Relaxed structures: TaPt8

In TaPt8, every Ta atom was replaced by Zr or Hf. Each began in the structure of TaPt8, and the atoms and the lattice relaxed within its symmetry.

TaPt8 (I4/mmm), relaxed in r2SCAN (VASP):
{"group": "I4/mmm", "cell": {"a": 8.412, "c": 3.933}, "sites": [["Pt", "8h", 0.1622, 0.1622, 0.5], ["Pt", "8i", 0, 0.3297, 0], ["Ta", "2a", 0, 0, 0]]}

TaPt8 (I4/mmm), relaxed in BEEF-vdW (VASP):
{"group": "I4/mmm", "cell": {"a": 8.508, "c": 3.979}, "sites": [["Pt", "8h", 0.1619, 0.1619, 0.5], ["Pt", "8i", 0, 0.3293, 0], ["Ta", "2a", 0, 0, 0]]}

ZrPt8 (I4/mmm), relaxed in r2SCAN (VASP):
{"group": "I4/mmm", "cell": {"a": 8.449, "c": 3.974}, "sites": [["Pt", "8h", 0.165, 0.165, 0.5], ["Pt", "8i", 0, 0.332, 0], ["Zr", "2a", 0, 0, 0]]}

ZrPt8 (I4/mmm), relaxed in PBEsol (VASP):
{"group": "I4/mmm", "cell": {"a": 8.387, "c": 3.947}, "sites": [["Pt", "8h", 0.1652, 0.1652, 0.5], ["Pt", "8i", 0, 0.3322, 0], ["Zr", "2a", 0, 0, 0]]}

ZrPt8 (I4/mmm), relaxed in BEEF-vdW (VASP):
{"group": "I4/mmm", "cell": {"a": 8.55, "c": 4.021}, "sites": [["Pt", "8h", 0.1647, 0.1647, 0.5], ["Pt", "8i", 0, 0.3316, 0], ["Zr", "2a", 0, 0, 0]]}

HfPt8 (I4/mmm), relaxed in PBEsol (VASP):
{"group": "I4/mmm", "cell": {"a": 8.373, "c": 3.938}, "sites": [["Hf", "2a", 0, 0, 0], ["Pt", "8h", 0.1646, 0.1646, 0.5], ["Pt", "8i", 0, 0.3317, 0]]}

HfPt8 (I4/mmm), relaxed in BEEF-vdW (VASP):
{"group": "I4/mmm", "cell": {"a": 8.535, "c": 4.011}, "sites": [["Hf", "2a", 0, 0, 0], ["Pt", "8h", 0.1641, 0.1641, 0.5], ["Pt", "8i", 0, 0.331, 0]]}
